Relaxed surfaces of CoPtNaO4 (Pmmn)

Miller indices refer to the conventional cell with roughly a = 6.0 Å, b = 10.8 Å, c = 5.2 Å. A slab's termination, or an adsorbate's site, needn't be the most stable one. Unless it was free, the lattice is the bulk crystal's, which may come from another functional.

A (010) slab (8 Co, 8 Na, 32 O and 8 Pt atoms), relaxed in r2SCAN:
56
Lattice="5.9149 0 0 0 10.2221 0 0 0 25.855" pbc="T T F"
Na 1.479 3.544 7.732
Na 4.436 8.638 7.739
O 1.479 1.706 9.134
O 4.436 1.665 9.185
O 0.004 4.374 9.185
O 2.953 4.374 9.185
O 1.479 6.796 9.158
O 4.436 6.798 9.157
O 2.975 9.486 9.187
O 5.897 9.486 9.187
Co 1.479 0.055 10.121
Co 4.436 0.049 10.19
Pt 2.96 2.607 10.176
Pt 5.912 2.607 10.176
Co 1.479 5.171 10.152
Co 4.436 5.154 10.157
Pt 0.006 7.718 10.175
Pt 2.952 7.718 10.175
O 2.963 5.942 11.15
O 5.909 5.942 11.15
O 0.013 0.832 11.151
O 2.945 0.832 11.151
O 4.436 3.526 11.182
O 1.479 3.554 11.163
O 4.436 8.627 11.195
O 1.479 8.672 11.15
Na 4.436 1.711 12.933
Na 1.479 5.108 12.932
Na 4.436 6.822 12.922
Na 1.479 10.219 12.923
O 2.963 0.831 14.705
O 5.909 0.831 14.705
O 4.436 3.516 14.66
O 1.479 3.561 14.705
O 0.013 5.943 14.704
O 2.945 5.943 14.704
O 4.436 8.638 14.673
O 1.479 8.665 14.692
Co 4.436 0.043 15.698
Co 1.479 0.06 15.703
Pt 0.006 2.607 15.68
Pt 2.952 2.607 15.68
Co 1.479 5.166 15.734
Co 4.436 5.16 15.665
Pt 2.96 7.718 15.679
Pt 5.912 7.718 15.679
O 1.479 1.685 16.697
O 4.436 1.687 16.698
O 2.975 4.375 16.668
O 5.897 4.375 16.668
O 1.479 6.817 16.721
O 4.436 6.776 16.67
O 0.004 9.485 16.67
O 2.953 9.485 16.67
Na 4.436 3.527 18.116
Na 1.479 8.655 18.123

A (010) slab (4 Co, 4 Na, 16 O and 4 Pt atoms), relaxed in r2SCAN with the first 10 atoms held:
28
Lattice="5.1111 0 0 0 5.9149 0 0 0 24.1235" pbc="T T F"
Co 5.1 1.479 10.132
Pt 2.556 0 10.169
Pt 2.556 2.957 10.169
Co 0.011 4.436 10.206
O 1.6 1.479 11.142
O 4.326 0.01 11.157
O 4.326 2.948 11.157
O 1.654 4.436 11.196
Na 0.057 1.479 12.927
Na 3.427 4.436 12.927
Na 5.005 4.436 7.495
Na 1.742 1.479 7.603
O 3.466 1.479 9.123
O 0.783 2.969 9.153
O 3.507 4.436 9.18
O 0.783 5.904 9.153
O 4.341 0.005 14.611
O 1.621 1.479 14.615
O 4.341 2.953 14.611
O 1.656 4.436 14.579
Pt 2.568 0.002 15.609
Co 0.01 1.479 15.645
Pt 2.568 2.956 15.609
Co 0.023 4.436 15.597
O 0.794 2.968 16.512
O 0.794 5.904 16.512
O 3.49 1.479 16.582
O 3.513 4.436 16.553
